Relaxed crystal structures

KYMnWO6 (P21), relaxed in r2SCAN:
{"group": "P2_1", "cell": {"a": 5.457, "b": 5.61, "c": 8.154, "beta": 90.78}, "sites": [["K", "2a", 0.2473, 0, 0.0038], ["Y", "2a", 0.2587, 0.0862, 0.5012], ["Mn", "2a", 0.2518, 0.5336, 0.7484], ["W", "2a", 0.2334, 0.5218, 0.2515], ["O", "2a", 0.0524, 0.2, 0.7542], ["O", "2a", 0.0721, 0.2233, 0.2436], ["O", "2a", 0.1476, 0.4841, 0.4969], ["O", "2a", 0.2865, 0.5276, 0.0299], ["O", "2a", 0.437, 0.7919, 0.3189], ["O", "2a", 0.4738, 0.8254, 0.6786]]}

Mg2MnWO6 (R3), relaxed in r2SCAN:
{"group": "R3", "cell": {"a": 5.168, "c": 13.986}, "sites": [["Mg", "3a", 0, 0, 0], ["Mg", "3a", 0, 0, 0.5002], ["Mn", "3a", 0, 0, 0.2165], ["W", "3a", 0, 0, 0.704], ["O", "9b", 0.0021, 0.6405, 0.4347], ["O", "9b", 0.0037, 0.2906, 0.6095]]}

Li4FeNbW2O12 (P1), relaxed in r2SCAN:
{"group": "P1", "cell": {"a": 5.083, "b": 5.415, "c": 7.461, "alpha": 94.92, "beta": 90.11, "gamma": 89.97}, "sites": [["Li", "1a", 0, 0, 0], ["Li", "1a", 0.0061, 0.016, 0.4535], ["Li", "1a", 0.4967, 0.4813, -0.0042], ["Li", "1a", 0.5036, 0.4693, 0.4636], ["Fe", "1a", 0.5003, 0.0527, 0.1937], ["Nb", "1a", 0.0011, 0.5457, 0.7041], ["W", "1a", 0.0082, 0.5692, 0.2026], ["W", "1a", 0.4956, 0.0452, 0.6879], ["O", "1a", 0.1291, 0.5941, 0.4349], ["O", "1a", 0.1839, 0.9013, 0.7418], ["O", "1a", 0.1937, 0.289, 0.1184], ["O", "1a", 0.2926, 0.7703, 0.1137], ["O", "1a", 0.3244, 0.3958, 0.7435], ["O", "1a", 0.3841, 0.102, 0.4459], ["O", "1a", 0.6245, 0.092, 0.9168], ["O", "1a", 0.685, 0.7699, 0.6131], ["O", "1a", 0.6981, 0.4026, 0.2359], ["O", "1a", 0.8095, 0.2666, 0.6127], ["O", "1a", 0.8264, 0.889, 0.2331], ["O", "1a", 0.8687, 0.5861, 0.9339]]}

Li4FeNbW2O12 (P1), relaxed in r2SCAN+U:
{"group": "P1", "cell": {"a": 5.084, "b": 5.416, "c": 7.461, "alpha": 94.87, "beta": 90.11, "gamma": 90.02}, "sites": [["Li", "1a", 0, 0, 0], ["Li", "1a", 0.0057, 0.0174, 0.454], ["Li", "1a", 0.4961, 0.4824, -0.0037], ["Li", "1a", 0.5038, 0.4703, 0.4645], ["Fe", "1a", 0.5006, 0.0564, 0.1926], ["Nb", "1a", 0.0012, 0.5457, 0.705], ["W", "1a", 0.0086, 0.5702, 0.2034], ["W", "1a", 0.4955, 0.0449, 0.6884], ["O", "1a", 0.1292, 0.5928, 0.436], ["O", "1a", 0.1836, 0.9002, 0.743], ["O", "1a", 0.1929, 0.2872, 0.1195], ["O", "1a", 0.2925, 0.7678, 0.1143], ["O", "1a", 0.3238, 0.3947, 0.7449], ["O", "1a", 0.3835, 0.1015, 0.4477], ["O", "1a", 0.6242, 0.0908, 0.9184], ["O", "1a", 0.6849, 0.7689, 0.6144], ["O", "1a", 0.6977, 0.4012, 0.237], ["O", "1a", 0.8091, 0.2658, 0.6143], ["O", "1a", 0.8272, 0.8874, 0.2346], ["O", "1a", 0.8683, 0.585, 0.9349]]}
